Relaxed surfaces of SiPN3 (Cc)

Miller indices refer to the conventional cell with roughly a = 9.0 Å, b = 5.3 Å, c = 4.7 Å, beta = 90.3°. A slab's termination, or an adsorbate's site, needn't be the most stable one. Unless it was free, the lattice is the bulk crystal's, which may come from another functional.

A (010) slab (24 N, 8 P and 8 Si atoms), relaxed in r2SCAN:
40
Lattice="4.6769 0 0 -0.0847 9.1202 0 0 0 23.0212" pbc="T T F"
N 0.57 1.876 6.911
N 0.57 7.122 6.933
N 3.202 0.035 7.018
P 3.849 1.406 7.306
Si 3.763 7.674 7.293
N 1.096 4.576 7.637
Si 1.302 2.984 7.982
P 1.194 6.076 7.965
N 2.964 2.456 8.195
N 2.804 6.599 8.265
N 0.481 6.475 9.509
N 0.645 2.606 9.608
Si 3.647 3.037 9.734
P 3.555 6.056 9.716
N 3.25 4.591 10.048
N 0.985 0.03 10.253
P 1.26 1.495 10.66
Si 1.242 7.58 10.651
N 2.918 7.138 10.805
N 2.874 1.932 10.892
N 0.536 1.932 12.129
N 0.58 7.138 12.216
P 3.598 1.495 12.361
Si 3.581 7.58 12.371
N 3.324 0.03 12.769
N 0.911 4.591 12.973
Si 1.308 3.037 13.288
P 1.217 6.056 13.305
N 2.983 2.606 13.413
N 2.819 6.475 13.512
N 0.626 2.456 14.826
N 0.465 6.599 14.756
Si 3.641 2.984 15.039
P 3.533 6.076 15.056
N 3.434 4.576 15.384
P 1.51 1.406 15.715
Si 1.424 7.674 15.728
N 0.863 0.035 16.003
N 2.909 1.876 16.11
N 2.909 7.122 16.088

A (110) slab (18 N, 6 P and 6 Si atoms), relaxed in r2SCAN with the first 10 atoms held:
30
Lattice="4.6769 0 0 -0.0424 5.2642 0 0 0 25.9376" pbc="T T F"
N 2.985 1.256 11.417
Si 1.318 1.731 11.517
N 0.975 3.268 11.971
N 0.647 0.556 12.631
Si 3.656 0.881 12.992
P 1.237 4.343 13.032
N 2.838 4.624 13.464
N 3.314 2.043 14.095
P 3.575 3.499 14.494
N 0.5 4.015 14.521
N 3.002 3.938 6.873
Si 1.533 4.429 7.312
N 0.917 0.651 7.431
N 0.653 3.194 8.114
Si 3.641 3.526 8.351
P 1.282 1.724 8.482
N 2.889 1.96 8.903
N 3.361 4.615 9.612
P 3.625 0.835 9.919
N 0.549 1.375 9.983
N 2.94 3.901 15.998
Si 1.268 4.383 16.043
N 0.998 0.668 16.514
N 0.602 3.223 17.215
Si 3.607 3.508 17.54
P 1.199 1.723 17.621
N 2.826 1.998 18.048
P 3.758 0.809 18.646
N 3.164 4.659 18.676
N 0.484 1.343 19.043

A (11-1) slab (24 N, 8 P and 8 Si atoms), relaxed in r2SCAN with the first 17 atoms held:
40
Lattice="5.2644 0 0 -2.5906 6.5448 0 0 0 25.8714" pbc="T T F"
N 0.62 1.658 10.885
Si 0.953 5.376 10.9
N -0.587 4.822 10.996
N 2.123 4.112 11.226
P 4.43 1.576 11.362
P -1.659 4.278 11.945
N 4.032 0.095 11.986
N 3.928 2.71 12.499
N -1.927 5.128 13.372
Si 1.823 6.022 13.582
N 0.657 5.015 14.142
Si 3.581 2.188 14.156
N 2.042 1.635 14.252
N 4.751 0.924 14.482
P -0.797 4.933 14.618
P 0.969 1.09 15.201
N -1.195 3.452 15.242
N 0.487 4.883 6.867
Si -0.895 5.552 7.383
N 3.019 4.737 7.459
N 4.456 1.431 7.674
N 1.907 0.624 8.027
P 1.564 4.691 7.983
Si 0.665 1.776 8.256
P 3.448 0.834 8.709
N 1.325 3.225 8.785
N 1.286 5.865 9.236
N 3.277 1.745 10.099
Si 1.814 2.685 10.4
N -1.297 6.058 15.726
N 0.727 1.944 16.576
Si -0.782 2.785 16.839
N 3.293 1.821 17.316
Si -1.502 5.655 17.525
N 2.124 5.249 17.595
N -0.405 4.283 17.672
P 1.879 1.688 17.955
P 1.15 4.236 18.152
N 1.561 0.285 18.553
N 1.425 2.915 18.916

A (111) slab (24 N, 8 P and 8 Si atoms), relaxed in r2SCAN with the first 17 atoms held:
40
Lattice="5.2644 0 0 -2.5986 6.5145 0 0 0 26.0413" pbc="T T F"
N 3.234 1.505 10.848
P 0.845 4.396 10.865
N -0.609 4.87 10.959
N 1.976 5.636 11.092
Si 1.694 1.587 11.403
N 1.348 3.229 11.969
Si -1.774 5.403 11.98
N 1.206 0.468 12.639
N 3.152 4.466 13.403
P 1.67 3.743 13.55
P 0.807 1.053 14.136
N 0.597 4.677 14.119
N 4.618 1.528 14.23
N 1.938 2.294 14.363
Si -0.942 4.759 14.675
N -1.289 6.402 15.24
Si 3.453 2.061 15.251
N 0.39 4.703 6.873
N 3.03 4.773 7.312
P -0.916 4.069 7.355
P 3.405 1.207 7.554
N 1.942 1.671 7.682
N -0.755 2.515 7.898
Si 1.56 4.953 8.035
N 3.959 0.058 8.706
Si 0.809 2.248 8.719
N 1.24 3.82 9.357
N 0.515 1.298 10.134
P 4.302 0.565 10.282
N -1.439 3.646 15.883
N 3.108 1.152 16.689
P 1.667 0.385 16.816
N 0.54 1.194 17.464
P 3.594 4.07 17.49
N -0.621 5.425 17.573
N 2.066 4.399 17.67
Si 4.28 1.426 18.112
Si 0.958 5.382 18.301
N -1.071 3.052 18.524
N 3.866 0.206 19.186
